Relaxed crystal structures

LiYbSb (F-43m), relaxed in r2SCAN:
{"group": "F-43m", "cell": {"a": 7.04}, "sites": [["Yb", "4a", 0, 0, 0], ["Sb", "4c", 0.25, 0.25, 0.25], ["Li", "4b", 0.5, 0.5, 0.5]]}

LiYbSb (F-43m), relaxed in r2SCAN:
{"group": "F-43m", "cell": {"a": 6.597}, "sites": [["Yb", "4a", 0, 0, 0], ["Li", "4c", 0.25, 0.25, 0.25], ["Sb", "4b", 0.5, 0.5, 0.5]]}
